Relaxed surfaces of BiTiOsO6 (Pna21)

Miller indices refer to the conventional cell with roughly a = 10.9 Å, b = 5.3 Å, c = 7.5 Å. A slab's termination, or an adsorbate's site, needn't be the most stable one. Unless it was free, the lattice is the bulk crystal's, which may come from another functional.

A (110) slab (12 Bi, 72 O, 12 Os and 12 Ti atoms), relaxed in r2SCAN:
108
Lattice="7.4743 0 0 0 12.1471 0 0 0 28.9281" pbc="T T F"
Bi 1.845 4.249 7.615
O 4.256 1.114 7.828
Bi 5.648 11.558 7.815
O 7.042 1.089 7.857
O 5.589 8.85 8.189
O 7.261 3.978 8.417
O 3.909 4.015 8.494
O 1.855 2.41 8.657
O 0.161 10.514 8.719
O 3.524 10.577 8.672
O 7.121 6.706 8.893
Ti 3.789 8.557 8.911
Os 7.371 8.573 8.854
O 1.839 8.343 9.012
O 4.04 6.771 9.07
Ti 3.823 2.1 9.172
Os 7.435 2.223 9.274
O 1.855 5.278 9.464
O 5.619 2.185 9.93
O 5.59 11.41 10.011
Os 3.723 5.18 10.072
Ti 7.376 5.278 10.055
O 0.462 0.743 10.449
O 3.301 0.764 10.473
Os 3.714 11.05 10.514
O 5.577 5.023 10.604
Ti 0.115 11.121 10.567
O 4.046 9.032 10.676
O 7.225 8.95 10.663
O 0.258 3.427 10.899
O 3.477 3.471 10.999
O 1.895 10.571 10.99
O 0.406 6.173 11.649
O 3.314 6.241 11.668
Bi 1.894 8.229 11.672
Bi 5.621 3.111 12.011
Bi 1.888 2.062 12.126
O 7.051 10.967 12.438
O 4.172 11.073 12.443
Bi 5.622 9.01 12.656
O 5.612 6.621 13.118
O 7.196 1.656 13.199
O 4.008 1.709 13.3
O 0.29 8.178 13.446
O 1.861 0.084 13.502
Ti 3.806 6.124 13.494
Os 7.443 6.194 13.538
O 3.443 8.267 13.468
O 7.069 4.332 13.722
O 4.147 4.384 13.833
O 1.859 5.913 14.023
Ti 3.751 11.974 13.983
Os 7.457 12.053 14.001
O 1.875 2.944 14.323
O 5.613 11.934 14.605
Os 3.72 2.825 14.927
Ti 0.014 2.904 14.944
O 5.596 8.965 14.904
O 0.41 10.494 15.096
O 3.332 10.546 15.206
O 5.598 2.647 15.426
Os 3.706 8.685 15.39
Ti 0.069 8.754 15.433
O 7.182 6.611 15.46
O 4.027 6.701 15.482
O 0.27 1.022 15.628
O 3.459 1.074 15.729
O 1.875 8.257 15.81
Bi 1.885 5.87 16.27
O 0.434 3.804 16.485
O 3.314 3.91 16.49
Bi 5.625 0.669 16.801
Bi 1.884 11.769 16.917
Bi 5.632 6.65 17.256
O 7.051 8.637 17.259
O 4.143 8.704 17.28
O 5.632 4.306 17.938
O 7.215 11.407 17.929
O 3.996 11.45 18.03
O 0.307 5.846 18.251
O 3.489 5.928 18.265
O 1.84 9.855 18.324
Ti 3.853 3.757 18.36
Os 7.451 3.828 18.413
O 4.199 1.988 18.481
O 7.039 1.966 18.457
O 1.853 3.468 18.916
Ti 3.639 9.599 18.873
Os 7.46 9.697 18.855
O 1.882 0.546 18.999
O 5.593 9.599 19.463
Os 3.698 0.507 19.655
Ti 0.085 0.63 19.757
O 5.576 6.534 19.92
O 0.302 8.106 19.857
Ti 0.053 6.32 20.017
O 3.383 8.172 20.034
Os 3.634 6.305 20.074
O 3.896 4.363 20.209
O 5.593 0.319 20.271
O 7.261 4.301 20.256
O 0.172 10.862 20.434
O 3.525 10.899 20.512
O 1.851 6.027 20.738
O 0.517 1.614 21.104
O 3.305 1.641 21.073
Bi 1.911 3.318 21.112
Bi 5.583 10.628 21.313

A (210) slab (12 Bi, 72 O, 12 Os and 12 Ti atoms), relaxed in r2SCAN:
108
Lattice="7.4743 0 0 0 15.2756 0 0 0 25.7722" pbc="T T F"
O 7.149 4.986 7.378
O 5.573 7.245 7.391
O 1.873 3.356 7.547
O 4.018 5.01 7.571
Os 7.348 6.751 7.945
Bi 5.645 10.038 7.874
Ti 3.812 6.745 7.974
Ti 0.125 3.265 8.148
O 1.825 6.493 8.139
Os 3.653 3.203 8.158
O 0.235 1.334 8.343
O 3.458 1.341 8.354
O 5.584 2.856 8.351
O 0.142 8.676 8.414
O 3.521 8.788 8.381
O 4.237 11.641 8.377
O 7.049 11.624 8.397
Bi 1.842 14.995 8.992
Bi 5.764 0.762 9.261
O 1.858 12.612 9.661
O 7.19 6.634 9.795
O 4.046 6.707 9.814
O 7.231 14.221 9.833
O 0.419 3.754 9.861
O 3.319 3.833 9.866
O 5.587 9.191 9.912
Ti 3.748 12.19 9.946
O 3.982 14.209 9.966
Os 7.467 12.272 10.083
Os 3.713 8.706 10.263
Ti 0.08 8.767 10.331
Bi 1.881 5.796 10.469
O 1.888 8.104 10.604
O 0.434 10.481 10.729
O 5.618 12.027 10.705
O 3.323 10.475 10.789
O 7.001 1.327 11.135
O 1.867 15.164 11.2
O 4.175 1.346 11.265
O 5.601 3.689 11.36
Ti 3.817 3.074 11.609
Os 7.43 3.148 11.647
Bi 5.606 6.138 11.666
Os 3.713 14.78 11.829
Ti 0.002 14.814 11.927
O 1.848 2.716 11.97
O 0.29 12.914 12.035
O 7.048 8.015 12.107
O 4.185 8.097 12.139
O 0.274 5.051 12.195
O 3.444 5.166 12.208
O 3.449 12.911 12.164
O 5.594 14.486 12.268
Bi 1.862 11.169 12.815
Bi 5.599 12.193 12.958
O 1.857 8.876 13.506
O 7.181 2.92 13.565
O 4.012 3.035 13.578
O 7.186 10.451 13.61
O 0.448 15.265 13.634
O 3.311 0.071 13.666
O 4.028 10.448 13.738
O 5.585 5.37 13.803
Ti 3.74 8.548 13.846
Os 7.451 8.582 13.944
Bi 1.869 1.949 14.107
Os 3.693 4.938 14.126
Ti 0.08 5.012 14.164
O 1.864 4.397 14.414
O 0.438 6.74 14.508
O 3.264 6.759 14.639
O 5.605 8.198 14.573
O 4.172 12.881 15.045
O 7.061 12.887 14.984
O 1.881 11.335 15.068
O 5.626 15.258 15.169
Bi 5.618 2.29 15.305
Ti 3.818 14.595 15.442
Os 7.451 14.656 15.51
Os 3.73 11.089 15.69
O 0.246 9.153 15.807
Ti 0.01 11.171 15.827
O 4.156 4.332 15.913
O 7.056 4.253 15.907
O 3.494 9.141 15.94
O 1.85 14.171 15.862
O 0.309 1.379 15.96
O 3.454 1.452 15.979
O 5.595 10.75 16.112
Bi 2.027 7.324 16.512
Bi 5.579 8.366 16.782
O 1.847 5.23 17.423
O 7.194 6.745 17.418
O 3.973 6.752 17.43
O 0.499 11.72 17.396
O 3.312 11.737 17.377
O 7.259 14.574 17.393
O 3.879 14.686 17.36
O 5.563 1.593 17.635
Ti 3.862 4.821 17.626
Os 7.39 4.883 17.615
Ti 0.075 1.341 17.8
Os 3.612 1.334 17.829
Bi 1.907 13.323 17.899
O 0.281 3.077 18.203
O 5.61 4.73 18.226
O 1.836 0.842 18.383
O 3.412 3.1 18.395

A (001) slab (8 Bi, 48 O, 8 Os and 8 Ti atoms), relaxed in r2SCAN with the first 28 atoms held:
72
Lattice="5.3477 0 0 0 10.9067 0 0 0 28.2015" pbc="T T F"
O 3.346 2.314 12.553
O 4.676 7.768 12.553
O 3.932 5.149 12.696
O 4.09 10.603 12.696
Os 2.406 3.955 12.948
Os 0.268 9.409 12.948
Ti 5.053 1.6 12.992
Ti 2.969 7.053 12.992
O 1.213 0.229 13.223
O 1.461 5.683 13.223
O 0.728 3.065 13.377
O 1.946 8.519 13.377
O 4.496 1.326 14.84
O 2.951 3.889 14.824
O 3.526 6.779 14.84
O 5.071 9.342 14.824
Bi 5.014 4.974 14.855
Bi 3.007 10.427 14.855
O 0.672 3.139 16.291
O 2.002 8.592 16.291
O 1.258 0.304 16.433
O 1.416 5.757 16.433
Os 5.08 1.498 16.686
Ti 2.379 3.853 16.73
Os 2.942 6.951 16.686
Ti 0.295 9.307 16.73
O 3.887 5.224 16.96
O 4.135 10.677 16.96
O 4.432 1.254 7.44
O 3.59 6.707 7.44
O 2.981 3.846 7.472
Bi 4.821 4.869 7.46
O 5.04 9.3 7.472
Bi 3.201 10.323 7.46
O 0.589 3.126 8.779
O 2.085 8.579 8.779
O 1.221 0.276 8.975
O 1.453 5.73 8.975
Os 5.014 1.46 9.187
Ti 2.336 3.794 9.164
Os 3.008 6.913 9.187
Ti 0.338 9.247 9.164
O 3.978 5.176 9.49
O 4.043 10.629 9.49
O 3.358 2.324 9.703
O 4.664 7.777 9.703
Bi 2.296 0.478 11.091
O 0.241 1.553 11.097
O 1.838 4.118 11.125
Bi 0.378 5.931 11.091
O 2.432 7.007 11.097
O 0.836 9.571 11.125
O 3.41 2.413 17.18
O 4.611 7.866 17.18
O 0.321 1.618 18.565
O 1.688 4.115 18.63
O 2.353 7.072 18.565
O 0.986 9.568 18.63
Bi 2.509 0.458 18.756
Bi 0.165 5.912 18.756
O 3.452 2.319 20.222
O 3.867 5.177 20.216
O 4.57 7.772 20.222
O 4.155 10.631 20.216
Ti 5.21 1.577 20.312
Os 2.4 3.95 20.345
Ti 2.811 7.031 20.312
Os 0.274 9.403 20.345
O 1.197 0.19 20.709
O 1.476 5.643 20.709
O 0.886 2.917 20.962
O 1.787 8.37 20.962

A (010) slab (8 Bi, 48 O, 8 Os and 8 Ti atoms), relaxed in r2SCAN:
72
Lattice="7.4743 0 0 0 10.9067 0 0 0 27.4026" pbc="T T F"
Bi 1.852 4.938 7.586
O 7.289 5.139 8.413
O 3.881 5.186 8.428
O 1.843 6.843 8.645
O 4.262 2.264 9.181
O 7.031 2.275 9.23
O 1.855 3.818 9.355
Os 3.731 6.905 9.444
Ti 0.034 6.9 9.577
O 5.608 7.1 9.555
Ti 3.851 3.756 9.937
Bi 5.621 0.719 9.961
Os 7.409 3.913 9.979
O 3.416 8.547 10.268
O 5.614 4.232 10.545
O 0.325 8.42 10.483
O 0.291 5.738 10.926
O 3.449 5.815 10.88
O 0.189 0.217 11.216
O 3.517 0.28 11.163
O 5.589 9.496 11.582
O 0.44 3.137 11.689
O 3.308 3.189 11.697
Ti 3.736 9.373 11.919
O 5.589 1.619 11.968
Os 7.414 9.401 12.067
Bi 5.619 6.027 12.31
Os 3.718 1.538 12.61
Ti 0.098 1.581 12.595
O 1.84 9.352 12.664
Bi 1.894 4.898 12.766
O 7.04 7.742 13.091
O 4.119 7.869 13.096
O 1.88 1.327 13.18
O 4.048 10.726 13.608
O 7.16 5.154 13.744
O 7.16 10.608 13.659
O 4.048 5.272 13.794
O 1.88 6.78 14.223
O 7.04 2.289 14.311
O 4.119 2.416 14.306
Bi 1.894 10.351 14.637
O 1.84 3.899 14.739
Ti 0.098 7.035 14.807
Os 3.718 6.992 14.793
Bi 5.619 0.574 15.092
Os 7.414 3.948 15.336
O 5.589 7.072 15.435
Ti 3.736 3.92 15.484
O 0.44 8.59 15.713
O 3.308 8.643 15.706
O 5.589 4.043 15.82
O 0.189 5.67 16.186
O 3.517 5.733 16.24
O 0.291 0.285 16.476
O 3.449 0.362 16.522
O 0.325 2.966 16.919
O 5.614 9.685 16.857
O 3.416 3.093 17.135
Bi 5.621 6.173 17.442
Os 7.409 9.366 17.424
Ti 3.851 9.209 17.465
Ti 0.034 1.446 17.826
O 5.608 1.646 17.848
Os 3.731 1.452 17.959
O 1.855 9.271 18.047
O 4.262 7.717 18.222
O 7.031 7.728 18.172
O 1.843 1.39 18.758
O 3.881 10.64 18.975
O 7.289 10.592 18.99
Bi 1.852 10.392 19.817
